Relaxed structures from a DFT study of gaseous Ti(NHMe)(OMe)3; name: trimethoxo(methylamido)titanium

They can include metastable forms and fragments. An ion may have rearranged or come apart. Learned potentials proposed many of the starting structures.

The neutral form of Ti(NHMe)(OMe)3 (4 C, 13 H, 1 N, 3 O and 1 Ti atoms, singlet), relaxed in ωB97X-D3(BJ):
22
pbc="F F F"
Ti -0.009 -0.075 -0.423
C -2.606 -0.746 0.843
N -1.883 -0.148 -0.266
H -3.288 -0.029 1.336
H -1.891 -1.094 1.606
H -3.201 -1.625 0.533
H -2.486 0.167 -1.015
C 1.622 -1.949 1.26
O 0.714 -1.577 0.257
H 2.006 -1.063 1.798
H 1.132 -2.617 1.99
H 2.479 -2.49 0.821
C 0.148 2.329 1.4
O 0.608 1.258 0.621
H 0.592 2.284 2.41
H 0.438 3.291 0.941
H -0.952 2.308 1.499
C 1.35 0.358 -3.154
O 0.395 0.228 -2.14
H 2.029 1.205 -2.947
H 0.849 0.544 -4.12
H 1.954 -0.561 -3.249

The cation of Ti(NHMe)(OMe)3 (4 C, 13 H, 1 N, 3 O and 1 Ti atoms, charge +1, doublet), relaxed in ωB97X-D3(BJ):
22
pbc="F F F"
Ti 0.084 0.039 -0.209
C -2.702 -0.945 0.879
N -1.92 -0.63 -0.275
H -3.621 -0.327 0.886
H -2.132 -0.786 1.803
H -3.045 -1.997 0.817
H -2.436 -0.764 -1.146
C 1.853 -2.162 1.162
O 0.935 -1.297 0.518
H 2.215 -1.696 2.091
H 1.346 -3.109 1.399
H 2.701 -2.363 0.49
C 0.21 2.729 1.387
O -0.002 1.455 0.805
H 0.994 2.655 2.155
H 0.512 3.449 0.612
H -0.727 3.067 1.855
C 1.18 0.544 -3.101
O 0.512 0.357 -1.865
H 1.657 1.535 -3.113
H 0.444 0.484 -3.917
H 1.941 -0.239 -3.234

The anion of Ti(NHMe)(OMe)3 (4 C, 13 H, 1 N, 3 O and 1 Ti atoms, charge -1, doublet), relaxed in ωB97X-D3(BJ):
22
pbc="F F F"
Ti 0.25 0.024 0.1
C -2.4 -0.088 1.67
N -1.696 -0.128 0.409
H -3.124 0.754 1.761
H -1.675 0.043 2.494
H -2.968 -1.017 1.905
H -2.334 -0.243 -0.37
C 0.889 -2.817 0.684
O 1.164 -1.468 0.868
H 1.5 -3.448 1.366
H -0.177 -3.062 0.881
H 1.108 -3.156 -0.352
C 0.389 2.985 0.213
O 0.878 1.751 0.623
H -0.69 3.112 0.448
H 0.932 3.818 0.712
H 0.497 3.14 -0.883
C 1.513 -0.039 -2.514
O 0.305 -0.109 -1.833
H 2.394 0.087 -1.842
H 1.54 0.817 -3.226
H 1.706 -0.957 -3.114

The neutral form of Ti(NHMe)(OMe)2 (3 C, 10 H, 1 N, 2 O and 1 Ti atoms, doublet), relaxed in ωB97X-D3(BJ):
17
pbc="F F F"
Ti -0.015 0.12 0.255
C -2.361 -1.671 -0.394
N -1.688 -0.754 0.515
H -1.754 -1.803 -1.303
H -2.509 -2.672 0.05
H -3.351 -1.295 -0.714
H -2.227 -0.604 1.359
C 1.668 -0.342 -2.411
O 0.84 -0.23 -1.293
H 1.365 -1.203 -3.032
H 2.721 -0.489 -2.109
H 1.612 0.568 -3.033
C 1.161 2.104 2.449
O 0.532 1.211 1.58
H 0.587 3.044 2.523
H 2.18 2.349 2.098
H 1.241 1.669 3.461

The cation of Ti(NHMe)(OMe)2 (3 C, 10 H, 1 N, 2 O and 1 Ti atoms, charge +1, singlet), relaxed in ωB97X-D3(BJ):
17
pbc="F F F"
Ti 0.319 0.434 0.085
C -2.439 0.986 1.053
N -1.313 1.251 0.151
H -2.724 1.905 1.588
H -3.311 0.621 0.487
H -2.154 0.224 1.792
H -1.548 1.936 -0.566
C 0.7 -2.289 1.603
O 0.417 -1.008 1.044
H 1.458 -2.801 0.992
H -0.228 -2.878 1.623
H 1.074 -2.151 2.627
C 1.992 0.75 -2.553
O 1.173 0.763 -1.386
H 1.342 0.781 -3.439
H 2.604 -0.163 -2.565
H 2.64 1.638 -2.537
